Relaxed point defects in GeGa2Te2 (P3m1)

Each is one defect in a periodic cell, named by the atoms that it adds and removes. Nearby atoms may have rearranged, and its site needn't be the most stable one. Unless it was free, the lattice is the bulk crystal's, which may come from another functional.

One Ga vacancy (Ga27Ge14Te28, charge +1), relaxed in r2SCAN+rVV10:
69
Lattice="8.1187 7.031 0 10.1484 -3.5155 0 4.0594 0 -20.1637" pbc="T T T"
Ge 8.292 2.244 -20.135
Ge 14.287 -1.22 -19.879
Ge 16.337 2.338 -19.883
Ge 14.256 5.836 -19.909
Ge 10.216 -1.25 -19.832
Ge 12.279 2.332 -19.833
Ge 20.348 2.251 -19.84
Ga 8.308 2.251 -17.647
Ga 14.296 -1.227 -17.454
Ga 14.281 5.817 -17.461
Ga 10.23 -1.207 -17.397
Ga 12.244 2.32 -17.4
Ga 16.332 2.329 -17.447
Ga 10.209 5.792 -17.394
Te 16.412 -0.09 -16.346
Te 4.133 -0.059 -16.19
Te 12.285 -0.05 -16.171
Te 8.182 -0.019 -16.221
Te 10.19 3.428 -16.168
Te 14.297 3.473 -16.187
Te 18.335 3.471 -16.149
Te 6.07 -1.164 -12.457
Te 14.197 -1.163 -12.459
Te 16.22 2.345 -12.454
Te 12.156 2.354 -12.456
Te 10.13 5.865 -12.462
Te 10.134 -1.163 -12.449
Te 8.1 2.359 -12.437
Ga 4.034 -0.005 -11.188
Ga 8.097 -0.007 -11.189
Ga 12.167 -0.005 -11.189
Ga 16.212 -0.006 -11.168
Ga 10.131 3.516 -11.175
Ga 14.188 3.506 -11.19
Ga 18.25 3.504 -11.188
Ga 4.028 0.02 -8.755
Ga 8.093 0.017 -8.761
Ga 12.154 0.007 -8.758
Ga 14.188 3.524 -8.758
Ga 18.236 3.523 -8.753
Ga 6.07 3.516 -8.732
Ga 10.108 3.521 -8.74
Te 6.065 -1.143 -7.499
Te 10.117 -1.143 -7.498
Te 14.178 -1.14 -7.481
Te 8.094 2.354 -7.454
Te 12.154 2.371 -7.499
Te 16.212 2.367 -7.482
Te 10.122 5.887 -7.483
Te 4 0.07 -4.231
Te 11.975 0.084 -4.099
Te 10.022 3.553 -4.089
Te 14.155 3.628 -4.142
Te 18.118 3.657 -4.131
Te 5.951 3.466 -4.036
Te 7.455 0.361 -3.19
Ga 2.015 1.17 -3.015
Ga 14.136 1.245 -3
Ga 7.917 4.755 -2.981
Ga 12.097 4.819 -2.995
Ga 8.001 -2.249 -2.804
Ga 9.98 1.245 -2.785
Ge 6.378 1.033 -0.644
Ge 2.102 1.151 -0.573
Ge 14.271 1.166 -0.549
Ge 8.173 4.68 -0.513
Ge 12.233 4.698 -0.525
Ge 8.185 -2.425 -0.39
Ge 10.249 1.178 -0.379

One Ga vacancy (Ga27Ge14Te28, charge -1), relaxed in r2SCAN+rVV10:
69
Lattice="8.1187 7.031 0 10.1484 -3.5155 0 4.0594 0 -20.1637" pbc="T T T"
Ge 14.208 -1.188 -19.752
Ge 12.179 2.328 -19.752
Ge 16.237 2.327 -19.751
Ge 20.301 2.328 -19.759
Ge 14.206 5.845 -19.754
Ge 10.149 -1.189 -19.749
Ge 8.119 2.328 -19.747
Ga 10.162 -1.179 -17.314
Ga 14.211 -1.186 -17.317
Ga 8.125 2.335 -17.313
Ga 12.188 2.335 -17.316
Ga 16.247 2.338 -17.315
Ga 20.322 2.345 -17.326
Ga 14.207 5.859 -17.321
Te 8.119 -0.025 -16.052
Te 16.236 -0.022 -16.051
Te 10.156 3.507 -16.057
Te 14.214 3.507 -16.055
Te 18.285 3.491 -16.057
Te 4.066 -0.017 -16.032
Te 12.186 -0.02 -16.046
Te 10.111 -1.143 -12.568
Te 8.128 2.387 -12.562
Te 12.194 2.397 -12.583
Te 16.248 2.398 -12.605
Te 14.191 -1.276 -12.303
Te 5.89 -1.039 -12.122
Te 10.334 6.017 -12.111
Ga 8.134 0.039 -11.255
Ga 12.156 0.038 -11.326
Ga 16.223 0.052 -11.325
Ga 10.155 3.502 -11.261
Ga 14.23 3.494 -11.264
Ga 18.22 3.537 -11.254
Ga 4.033 -0.085 -9.961
Ga 12.126 0.014 -8.897
Ga 6.107 3.557 -8.888
Ga 8.125 0.014 -8.829
Ga 10.146 3.455 -8.832
Ga 14.235 3.458 -8.84
Ga 18.217 3.483 -8.819
Te 14.194 -1.362 -8.008
Te 5.929 -1.114 -7.893
Te 10.296 5.933 -7.89
Te 10.133 -1.17 -7.565
Te 12.201 2.324 -7.55
Te 16.223 2.329 -7.495
Te 8.094 2.369 -7.546
Te 4.059 0.011 -4.113
Te 8.114 0.009 -4.097
Te 12.191 0.002 -4.098
Te 6.08 3.517 -4.09
Te 10.152 3.533 -4.102
Te 14.204 3.538 -4.095
Te 18.277 3.522 -4.1
Ga 8.121 -2.345 -2.837
Ga 2.036 1.166 -2.832
Ga 6.079 1.162 -2.829
Ga 10.152 1.17 -2.844
Ga 14.206 1.18 -2.832
Ga 8.118 4.685 -2.839
Ga 12.174 4.698 -2.832
Ge 8.127 -2.338 -0.403
Ge 2.037 1.179 -0.398
Ge 6.095 1.178 -0.397
Ge 10.156 1.177 -0.406
Ge 14.215 1.178 -0.398
Ge 8.127 4.692 -0.406
Ge 12.184 4.695 -0.398

One Ga vacancy (Ga27Ge14Te28, charge -2, atomic moments summing to 0.6 μB), loosely relaxed in r2SCAN+rVV10:
69
Lattice="8.1187 7.031 0 10.1484 -3.5155 0 4.0594 0 -20.1637" pbc="T T T"
Ge 10.169 -1.147 -19.873
Ge 8.186 2.311 -19.917
Ge 12.177 2.31 -19.876
Ge 14.214 -1.194 -19.808
Ge 16.261 2.347 -19.777
Ge 20.32 2.302 -19.785
Ge 14.221 5.859 -19.793
Ga 8.144 2.327 -17.471
Ga 10.165 -1.17 -17.432
Ga 14.225 -1.189 -17.383
Ga 12.179 2.332 -17.435
Ga 16.251 2.348 -17.354
Ga 20.303 2.325 -17.363
Ga 14.216 5.845 -17.368
Te 4.065 -0.021 -16.077
Te 8.139 -0.009 -16.132
Te 12.185 -0.01 -16.132
Te 16.262 -0.025 -16.121
Te 10.147 3.47 -16.124
Te 14.203 3.489 -16.089
Te 18.279 3.507 -16.084
Te 14.215 -1.153 -12.53
Te 6.092 -1.148 -12.524
Te 10.146 -1.145 -12.524
Te 8.111 2.363 -12.54
Te 12.175 2.36 -12.518
Te 16.234 2.358 -12.535
Te 10.148 5.877 -12.515
Ga 10.135 3.513 -11.251
Ga 14.211 3.523 -11.256
Ga 18.255 3.526 -11.255
Ga 4.061 0.009 -11.243
Ga 8.116 0.016 -11.248
Ga 12.185 -0.002 -11.248
Ga 16.241 0.006 -11.246
Ga 4.058 0 -8.813
Ga 8.114 0.014 -8.822
Ga 12.186 0.005 -8.823
Ga 6.082 3.519 -8.817
Ga 10.133 3.527 -8.826
Ga 14.217 3.529 -8.83
Ga 18.265 3.513 -8.829
Te 10.144 -1.151 -7.565
Te 12.179 2.371 -7.574
Te 16.235 2.365 -7.55
Te 6.095 -1.152 -7.545
Te 14.206 -1.157 -7.544
Te 8.113 2.365 -7.545
Te 10.141 5.877 -7.548
Te 4.099 0.049 -4.1
Te 12.172 0.007 -4.057
Te 18.226 3.528 -4.085
Te 14.172 3.566 -4.067
Te 10.106 3.48 -4.048
Te 6.046 3.356 -3.941
Te 7.85 0.134 -3.736
Ga 8.105 -2.287 -2.854
Ga 2.074 1.101 -2.898
Ga 14.259 1.18 -2.88
Ga 8.011 4.656 -2.883
Ga 12.114 4.787 -2.891
Ga 10.078 1.096 -2.846
Ge 6.161 1.166 -0.748
Ge 2.047 1.186 -0.457
Ge 8.131 -2.376 -0.423
Ge 10.195 1.188 -0.416
Ge 14.216 1.194 -0.443
Ge 8.156 4.697 -0.446
Ge 12.191 4.702 -0.449

One Ge vacancy (Ga28Ge13Te28, charge -2), loosely relaxed in r2SCAN+rVV10:
69
Lattice="8.1187 7.031 0 10.1484 -3.5155 0 4.0594 0 -20.1637" pbc="T T T"
Ge 10.089 -1.171 -19.721
Ge 8.181 2.303 -19.694
Ge 20.257 2.329 -19.658
Ge 12.18 2.411 -19.696
Ge 16.267 2.392 -19.706
Ge 14.195 5.832 -19.663
Ga 14.202 -1.075 -19.603
Ga 10.163 -1.151 -17.297
Ga 16.296 2.243 -17.282
Ga 8.126 2.343 -17.265
Ga 12.164 2.261 -17.271
Ga 10.23 5.839 -17.223
Ga 14.144 5.81 -17.23
Te 12.404 -0.191 -16.477
Te 16.045 -0.192 -16.448
Te 4.079 0.021 -16.086
Te 8.11 -0.049 -16.053
Te 14.233 3.407 -16.066
Te 18.284 3.494 -16.063
Te 10.158 3.458 -15.999
Te 6.092 -1.162 -12.587
Te 10.149 -1.155 -12.584
Te 14.211 -1.151 -12.61
Te 8.112 2.36 -12.595
Te 12.174 2.352 -12.589
Te 16.236 2.351 -12.595
Te 10.153 5.867 -12.588
Ga 4.061 0.007 -11.326
Ga 8.119 0.004 -11.314
Ga 12.191 -0.006 -11.316
Ga 16.23 -0.004 -11.318
Ga 10.142 3.51 -11.318
Ga 14.207 3.513 -11.321
Ga 18.265 3.512 -11.323
Ga 4.057 0.01 -8.895
Ga 8.127 0.003 -8.887
Ga 12.189 -0.001 -8.889
Ga 6.076 3.525 -8.888
Ga 10.147 3.521 -8.889
Ga 14.21 3.519 -8.891
Ga 18.265 3.526 -8.894
Te 6.087 -1.15 -7.612
Te 10.159 -1.152 -7.604
Te 14.207 -1.159 -7.594
Te 8.114 2.363 -7.617
Te 12.181 2.358 -7.611
Te 16.241 2.365 -7.606
Te 10.145 5.882 -7.611
Te 8.137 -0.01 -3.978
Te 12.155 0 -3.954
Te 3.992 0.052 -3.975
Te 6.084 3.53 -4.043
Te 10.127 3.515 -4.022
Te 14.234 3.56 -3.968
Te 18.258 3.578 -3.968
Ga 6.081 1.171 -2.765
Ga 8.103 4.709 -2.758
Ga 12.148 4.697 -2.766
Ga 10.131 1.175 -2.672
Ga 14.213 1.178 -2.735
Ga 8.135 -2.323 -2.607
Ga 1.981 1.201 -2.595
Ge 12.152 4.724 -0.357
Ge 6.147 1.192 -0.349
Ge 14.206 1.158 -0.316
Ge 8.091 4.748 -0.338
Ge 8.113 -2.313 -0.161
Ge 10.162 1.259 -0.242
Ge 2.032 1.195 -0.149

One Ge vacancy (Ga28Ge13Te28, charge -1, atomic moments summing to 0.7 μB), relaxed in r2SCAN+rVV10:
69
Lattice="8.1187 7.031 0 10.1484 -3.5155 0 4.0594 0 -20.1637" pbc="T T T"
Ge 5.917 1.269 -20.161
Ge 10.069 -1.2 -19.805
Ge 12.161 2.425 -19.789
Ge 16.203 2.332 -19.679
Ge 20.243 2.338 -19.686
Ge 8.079 2.323 -19.638
Ge 14.178 5.858 -19.649
Ga 13.948 -1.054 -19.466
Ga 10.298 -1.226 -17.399
Ga 12.289 2.252 -17.376
Ga 16.322 2.22 -17.229
Ga 8.154 2.356 -17.204
Ga 10.33 5.796 -17.239
Ga 14.26 5.785 -17.211
Te 12.762 -0.333 -16.925
Te 4.174 0.044 -16.157
Te 8.291 -0.073 -16.091
Te 10.295 3.385 -16.05
Te 18.377 3.484 -16.098
Te 16.332 -0.054 -15.973
Te 14.272 3.405 -16.045
Te 6.093 -1.16 -12.605
Te 10.163 -1.152 -12.595
Te 14.191 -1.158 -12.614
Te 12.181 2.346 -12.59
Te 8.12 2.355 -12.594
Te 16.241 2.365 -12.596
Te 10.147 5.87 -12.606
Ga 4.057 0.001 -11.34
Ga 8.121 -0.004 -11.326
Ga 12.185 -0.004 -11.307
Ga 16.223 -0.003 -11.339
Ga 10.149 3.514 -11.327
Ga 14.209 3.518 -11.323
Ga 18.273 3.519 -11.325
Ga 4.048 0.009 -8.907
Ga 8.113 0.004 -8.895
Ga 12.173 -0.01 -8.88
Ga 6.081 3.517 -8.905
Ga 10.137 3.515 -8.896
Ga 14.205 3.518 -8.891
Ga 18.262 3.521 -8.894
Te 10.136 -1.155 -7.608
Te 14.211 -1.157 -7.61
Te 6.075 -1.149 -7.622
Te 8.108 2.361 -7.615
Te 12.171 2.356 -7.621
Te 16.236 2.357 -7.617
Te 10.144 5.876 -7.623
Te 8.053 0.028 -3.967
Te 10.096 3.54 -4.026
Te 14.156 3.544 -3.984
Te 6.043 3.564 -3.986
Te 18.251 3.6 -3.974
Te 12.131 0.002 -3.932
Te 3.915 0.082 -3.831
Ga 8.087 4.747 -2.767
Ga 8.071 -2.338 -2.709
Ga 6.034 1.214 -2.712
Ga 10.1 1.203 -2.714
Ga 14.159 1.194 -2.706
Ga 12.108 4.686 -2.738
Ga 12.032 -2.269 -2.471
Ge 8.067 -2.332 -0.291
Ge 6.062 1.207 -0.293
Ge 10.113 1.2 -0.291
Ge 14.175 1.165 -0.269
Ge 12.101 4.685 -0.315
Ge 8.085 4.777 -0.333

One Te vacancy (Ga28Ge14Te27, charge +2), relaxed in r2SCAN+rVV10:
69
Lattice="8.1187 7.031 0 10.1484 -3.5155 0 4.0594 0 -20.1637" pbc="T T T"
Ge 14.209 -1.23 -19.862
Ge 20.337 2.35 -19.871
Ge 14.17 5.86 -19.865
Ge 10.138 -1.18 -19.765
Ge 8.143 2.329 -19.755
Ge 12.174 2.31 -19.754
Ge 16.241 2.321 -19.739
Ga 14.2 -0.808 -17.483
Ga 20.023 2.155 -17.488
Ga 14.522 5.66 -17.485
Ga 10.184 -1.2 -17.339
Ga 8.106 2.299 -17.327
Ga 16.261 2.312 -17.295
Ga 12.169 2.37 -17.323
Te 16.229 -0.078 -16.008
Te 8.119 -0.047 -16.032
Te 12.179 -0.025 -16.024
Te 10.147 3.538 -16.018
Te 14.211 3.519 -16.015
Te 18.335 3.489 -16.027
Te 10.155 5.893 -12.552
Te 10.146 -1.151 -12.544
Te 14.203 -1.167 -12.543
Te 6.074 -1.142 -12.546
Te 8.116 2.368 -12.533
Te 12.172 2.37 -12.546
Te 16.234 2.371 -12.543
Ga 4.053 0.004 -11.256
Ga 8.11 0.002 -11.276
Ga 12.178 0.009 -11.281
Ga 16.224 0.012 -11.277
Ga 10.148 3.538 -11.277
Ga 14.201 3.531 -11.278
Ga 18.269 3.521 -11.275
Ga 12.176 0.01 -8.852
Ga 4.052 0.019 -8.832
Ga 8.115 0.018 -8.846
Ga 6.083 3.524 -8.848
Ga 10.14 3.523 -8.848
Ga 14.203 3.521 -8.85
Ga 18.263 3.524 -8.845
Te 6.088 -1.15 -7.591
Te 10.145 -1.146 -7.59
Te 14.203 -1.136 -7.575
Te 8.112 2.374 -7.579
Te 12.173 2.367 -7.59
Te 16.233 2.365 -7.585
Te 10.142 5.879 -7.584
Te 4.065 -0.001 -4.098
Te 8.125 0.024 -4.105
Te 12.182 0.015 -4.09
Te 6.075 3.517 -4.11
Te 10.155 3.516 -4.108
Te 14.198 3.519 -4.094
Te 18.273 3.525 -4.11
Ga 8.118 -2.337 -2.892
Ga 2.035 1.168 -2.877
Ga 6.089 1.169 -2.853
Ga 10.151 1.169 -2.851
Ga 14.213 1.172 -2.852
Ga 8.116 4.676 -2.896
Ga 12.167 4.68 -2.851
Ge 8.094 -2.317 -0.457
Ge 8.127 4.647 -0.46
Ge 2.075 1.196 -0.441
Ge 6.1 1.174 -0.42
Ge 10.159 1.189 -0.401
Ge 14.208 1.17 -0.402
Ge 12.192 4.679 -0.401

One Te vacancy (Ga28Ge14Te27, charge -2), loosely relaxed in r2SCAN+rVV10:
69
Lattice="8.1187 7.031 0 10.1484 -3.5155 0 4.0594 0 -20.1637" pbc="T T T"
Ge 12.07 2.266 -19.93
Ge 14.233 5.833 -19.865
Ge 10.134 -1.221 -19.751
Ge 14.209 -1.206 -19.822
Ge 16.215 2.31 -19.807
Ge 20.287 2.309 -19.831
Ge 8.09 2.313 -19.722
Ga 12.108 2.292 -17.478
Ga 14.217 -1.182 -17.386
Ga 16.235 2.297 -17.377
Ga 20.291 2.314 -17.396
Ga 14.225 5.841 -17.44
Ga 10.172 -1.213 -17.338
Ga 8.107 2.343 -17.311
Te 14.154 3.468 -16.191
Te 8.111 -0.055 -16.094
Te 4.062 -0.037 -16.135
Te 12.189 -0.015 -16.09
Te 10.164 3.491 -16.08
Te 18.263 3.455 -16.075
Te 16.21 -0.034 -16.038
Te 6.093 -1.165 -12.538
Te 10.148 -1.155 -12.526
Te 14.205 -1.161 -12.532
Te 8.117 2.357 -12.521
Te 12.176 2.356 -12.528
Te 16.235 2.357 -12.527
Te 10.141 5.874 -12.544
Ga 4.057 -0.006 -11.266
Ga 10.148 3.521 -11.252
Ga 18.266 3.516 -11.252
Ga 8.113 -0.005 -11.246
Ga 12.18 -0.002 -11.245
Ga 16.229 -0.001 -11.246
Ga 14.206 3.513 -11.247
Ga 4.067 0.005 -8.837
Ga 8.11 0.013 -8.813
Ga 12.177 -0.01 -8.812
Ga 6.093 3.505 -8.812
Ga 10.146 3.516 -8.822
Ga 14.22 3.516 -8.815
Ga 18.27 3.516 -8.82
Te 12.181 2.361 -7.56
Te 10.164 5.879 -7.555
Te 6.08 -1.153 -7.539
Te 10.135 -1.156 -7.543
Te 14.209 -1.166 -7.531
Te 16.25 2.348 -7.544
Te 8.125 2.364 -7.528
Te 12.134 0.108 -4.112
Te 14.394 3.517 -4.106
Te 7.887 0.107 -3.961
Te 6.053 3.366 -3.989
Te 18.566 3.6 -4.012
Te 10.326 3.704 -4.029
Ga 8.294 -2.272 -2.892
Ga 5.125 0.631 -2.887
Ga 14.242 1.187 -2.884
Ga 2.591 1.271 -2.915
Ga 10.086 1.291 -2.895
Ga 8.136 4.698 -2.908
Ga 12.552 5.122 -2.92
Ge 5.943 1.088 -0.537
Ge 2.047 1.193 -0.482
Ge 10.126 1.168 -0.457
Ge 8.123 4.676 -0.465
Ge 12.216 4.652 -0.491
Ge 8.122 -2.342 -0.442
Ge 14.189 1.145 -0.437

One Te vacancy (Ga28Ge14Te27, charge -1, atomic moments summing to 0.6 μB), loosely relaxed in r2SCAN+rVV10:
69
Lattice="8.1187 7.031 0 10.1484 -3.5155 0 4.0594 0 -20.1637" pbc="T T T"
Ge 12.098 2.285 -19.891
Ge 14.219 -1.198 -19.843
Ge 16.228 2.338 -19.837
Ge 20.295 2.316 -19.816
Ge 14.222 5.829 -19.831
Ge 10.161 -1.198 -19.745
Ge 8.116 2.33 -19.71
Ga 14.235 -1.185 -17.403
Ga 12.13 2.304 -17.447
Ga 16.248 2.348 -17.399
Ga 20.3 2.321 -17.386
Ga 14.225 5.84 -17.406
Ga 10.18 -1.208 -17.333
Ga 8.129 2.349 -17.3
Te 14.173 3.472 -16.173
Te 4.069 -0.025 -16.136
Te 8.123 -0.045 -16.097
Te 12.21 -0.022 -16.115
Te 16.221 0.001 -16.095
Te 10.178 3.5 -16.076
Te 18.274 3.465 -16.081
Te 6.091 -1.164 -12.539
Te 10.152 -1.152 -12.528
Te 14.21 -1.156 -12.538
Te 8.117 2.361 -12.525
Te 12.178 2.359 -12.536
Te 16.238 2.359 -12.531
Te 10.144 5.877 -12.545
Ga 4.059 -0.001 -11.275
Ga 8.114 -0.001 -11.258
Ga 12.184 0.002 -11.255
Ga 16.232 0.004 -11.252
Ga 10.152 3.523 -11.261
Ga 14.208 3.513 -11.256
Ga 18.267 3.518 -11.258
Ga 4.065 0.009 -8.848
Ga 8.111 0.013 -8.826
Ga 12.177 -0.011 -8.824
Ga 6.093 3.509 -8.821
Ga 10.15 3.519 -8.832
Ga 14.218 3.517 -8.825
Ga 18.272 3.516 -8.826
Te 6.08 -1.15 -7.559
Te 10.135 -1.155 -7.557
Te 12.182 2.356 -7.572
Te 16.249 2.352 -7.555
Te 10.167 5.881 -7.567
Te 14.209 -1.165 -7.546
Te 8.128 2.365 -7.548
Te 12.117 0.02 -4.084
Te 14.336 3.53 -4.114
Te 7.868 0.068 -3.983
Te 6.001 3.342 -4.006
Te 18.505 3.54 -4.017
Te 10.284 3.665 -4.037
Ga 8.25 -2.311 -2.885
Ga 5.281 0.711 -2.869
Ga 2.496 1.182 -2.868
Ga 14.196 1.184 -2.878
Ga 10.056 1.257 -2.876
Ga 8.102 4.647 -2.89
Ga 12.457 5.091 -2.917
Ge 5.983 1.12 -0.497
Ge 8.121 4.676 -0.455
Ge 12.224 4.707 -0.47
Ge 8.129 -2.344 -0.444
Ge 2.079 1.182 -0.426
Ge 10.135 1.181 -0.447
Ge 14.201 1.158 -0.436

One interstitial Ga atom (Ga29Ge14Te28, charge +3), relaxed in r2SCAN+rVV10:
71
Lattice="8.1187 7.031 0 10.1484 -3.5155 0 4.0594 0 -20.1637" pbc="T T T"
Ge 8.114 2.319 -20.123
Ge 10.137 -1.192 -19.887
Ge 14.213 -1.191 -19.902
Ge 12.164 2.326 -19.899
Ge 16.233 2.318 -19.888
Ge 20.284 2.316 -19.899
Ge 14.215 5.84 -19.883
Ga 8.112 2.308 -17.751
Ga 14.157 -1.275 -17.461
Ga 12.267 2.265 -17.459
Ga 20.242 2.4 -17.453
Ga 10.218 -1.195 -17.446
Ga 16.248 2.417 -17.446
Ga 14.117 5.798 -17.445
Te 10.096 3.44 -16.365
Te 16.293 -0.06 -16.345
Te 8.099 0.035 -16.318
Te 4.024 -0.056 -16.137
Te 12.215 -0.045 -16.145
Te 14.2 3.485 -16.123
Te 18.246 3.517 -16.12
Ga 8.13 2.359 -14.582
Te 6.072 -1.149 -12.451
Te 12.157 2.35 -12.454
Te 16.24 2.363 -12.456
Te 10.137 -1.17 -12.448
Te 14.185 -1.145 -12.445
Te 10.152 5.876 -12.444
Te 8.109 2.355 -11.878
Ga 4.058 0.024 -11.154
Ga 12.144 0.004 -11.154
Ga 14.195 3.51 -11.187
Ga 18.268 3.5 -11.155
Ga 8.104 -0.221 -11.059
Ga 16.039 0.112 -11.058
Ga 10.327 3.629 -11.049
Ga 4.043 0.029 -8.723
Ga 12.167 0.01 -8.72
Ga 14.198 3.522 -8.747
Ga 18.263 3.518 -8.724
Ga 8.104 -0.031 -8.646
Ga 10.181 3.546 -8.634
Ga 6.041 3.557 -8.645
Te 6.044 -1.162 -7.463
Te 10.158 -1.16 -7.451
Te 8.106 2.37 -7.491
Te 14.182 -1.146 -7.433
Te 12.205 2.354 -7.441
Te 16.225 2.401 -7.448
Te 10.143 5.908 -7.438
Te 4.062 -0.002 -4.178
Te 8.157 -0.01 -4.194
Te 12.174 0.004 -4.156
Te 6.097 3.517 -4.155
Te 18.237 3.492 -4.182
Te 14.201 3.554 -4.182
Te 10.147 3.52 -4.148
Ga 2.002 1.137 -2.987
Ga 6.123 1.137 -2.983
Ga 14.21 1.201 -2.98
Ga 8.119 -2.345 -2.942
Ga 10.151 1.168 -2.927
Ga 8.118 4.675 -2.922
Ga 12.173 4.689 -2.931
Ge 2 1.144 -0.561
Ge 6.123 1.144 -0.561
Ge 14.201 1.207 -0.555
Ge 8.118 -2.343 -0.491
Ge 10.148 1.175 -0.486
Ge 8.121 4.694 -0.482
Ge 12.18 4.683 -0.496

One interstitial Ga atom (Ga29Ge14Te28, charge -1), relaxed in r2SCAN+rVV10:
71
Lattice="8.1187 7.031 0 10.1484 -3.5155 0 4.0594 0 -20.1637" pbc="T T T"
Ge 10.198 -1.168 -19.777
Ge 14.262 -1.174 -19.777
Ge 8.176 2.344 -19.775
Ge 12.23 2.343 -19.777
Ge 16.287 2.344 -19.78
Ge 20.35 2.344 -19.777
Ge 14.263 5.861 -19.778
Ga 10.198 -1.164 -17.342
Ga 14.263 -1.183 -17.341
Ga 8.164 2.333 -17.338
Ga 12.224 2.336 -17.339
Ga 16.274 2.337 -17.345
Ga 20.349 2.336 -17.342
Ga 14.257 5.859 -17.342
Te 4.11 -0.014 -16.072
Te 8.166 -0.017 -16.067
Te 12.239 -0.019 -16.074
Te 16.288 -0.012 -16.074
Te 10.194 3.5 -16.073
Te 14.25 3.506 -16.076
Te 18.312 3.504 -16.098
Te 10.16 -1.249 -12.706
Te 16.123 2.427 -12.691
Te 10.005 5.795 -12.716
Te 14.132 -1.165 -12.623
Te 8.052 2.296 -12.623
Te 12.088 2.319 -12.641
Te 14.131 5.823 -12.571
Ga 3.84 -0.081 -11.368
Ga 8.198 -0.107 -11.381
Ga 12.108 -0.02 -11.351
Ga 16.188 0.117 -11.392
Ga 10.079 3.481 -11.35
Ga 18.19 3.473 -11.362
Ga 14.099 3.467 -11.335
Ga 6.013 1.149 -10.188
Ga 8.178 -0.085 -8.867
Ga 12.107 -0.011 -8.905
Ga 10.099 3.502 -8.9
Ga 14.113 3.477 -8.905
Ga 18.201 3.497 -8.904
Ga 6.049 3.625 -8.863
Ga 3.885 -0.041 -8.847
Te 6.024 -1.199 -7.656
Te 14.14 -1.133 -7.616
Te 8.063 2.312 -7.633
Te 12.103 2.326 -7.607
Te 16.146 2.44 -7.564
Te 10.162 -1.229 -7.549
Te 10.016 5.823 -7.548
Te 4.112 0.03 -4.131
Te 8.166 0.029 -4.134
Te 12.234 0.032 -4.122
Te 10.193 3.543 -4.122
Te 18.319 3.548 -4.099
Te 6.138 3.55 -4.127
Te 14.258 3.551 -4.125
Ga 8.164 -2.317 -2.852
Ga 2.09 1.195 -2.852
Ga 6.138 1.194 -2.864
Ga 10.195 1.185 -2.859
Ga 14.26 1.196 -2.856
Ga 8.166 4.701 -2.851
Ga 12.225 4.708 -2.861
Ge 8.175 -2.32 -0.415
Ge 2.093 1.196 -0.417
Ge 6.149 1.196 -0.426
Ge 10.207 1.191 -0.42
Ge 14.266 1.194 -0.418
Ge 8.179 4.709 -0.416
Ge 12.237 4.711 -0.423

One interstitial Ga atom (Ga29Ge14Te28, charge -3), loosely relaxed in r2SCAN+rVV10:
71
Lattice="8.1187 7.031 0 10.1484 -3.5155 0 4.0594 0 -20.1637" pbc="T T T"
Ge 10.114 -1.186 -19.614
Ge 8.105 2.299 -19.621
Ge 20.283 2.331 -19.643
Ge 14.197 5.858 -19.616
Ge 14.141 -1.179 -19.533
Ge 16.226 2.258 -19.506
Ge 12.202 2.357 -19.541
Ga 10.158 -1.193 -17.204
Ga 8.109 2.319 -17.207
Ga 20.302 2.33 -17.226
Ga 14.192 5.842 -17.206
Ga 14.142 -1.187 -17.128
Ga 16.23 2.244 -17.106
Ga 12.234 2.369 -17.133
Te 8.112 -0.042 -15.959
Te 10.141 3.509 -15.953
Te 16.222 -0.105 -15.869
Te 4.039 -0.049 -15.916
Te 12.138 0.005 -15.882
Te 14.259 3.52 -15.864
Te 18.285 3.47 -15.943
Te 10.192 -1.14 -12.728
Te 16.218 2.342 -12.691
Te 8.119 2.41 -12.692
Te 12.17 2.35 -12.704
Te 6.097 -1.16 -12.595
Te 14.213 -1.14 -12.621
Te 10.143 5.884 -12.621
Ga 8.196 0.05 -11.475
Ga 4.054 0.027 -11.359
Ga 12.17 0.022 -11.366
Ga 16.258 0.02 -11.357
Ga 10.168 3.505 -11.395
Ga 14.195 3.468 -11.404
Ga 18.216 3.555 -11.438
Ga 8.271 0.045 -9.08
Ga 10.154 3.513 -8.973
Ga 14.263 3.468 -8.99
Ga 18.249 3.532 -9.026
Ga 4.072 0.02 -8.937
Ga 12.266 0.074 -8.927
Ga 6.114 3.516 -8.926
Te 6.258 -1.152 -7.896
Te 10.205 -1.145 -7.732
Te 8.153 2.336 -7.686
Te 16.267 2.357 -7.665
Te 10.093 5.872 -7.748
Te 14.247 -1.146 -7.629
Te 12.202 2.434 -7.642
Te 4.202 -0.483 -5.542
Te 8.094 0.029 -3.91
Te 12.138 0.047 -3.902
Te 6.069 3.53 -3.901
Te 10.134 3.542 -3.876
Te 14.125 3.542 -3.875
Te 18.239 3.568 -3.926
Ga 3.987 0.045 -3.106
Ga 8.076 -2.336 -2.696
Ga 10.101 1.189 -2.655
Ga 14.185 1.191 -2.662
Ga 8.092 4.714 -2.695
Ga 2.001 1.212 -2.634
Ga 6.027 1.155 -2.637
Ga 12.128 4.752 -2.55
Ge 8.091 -2.325 -0.253
Ge 8.122 4.701 -0.255
Ge 1.944 1.218 -0.201
Ge 6.149 1.21 -0.206
Ge 10.138 1.169 -0.211
Ge 14.195 1.151 -0.224
Ge 12.159 4.587 -0.144
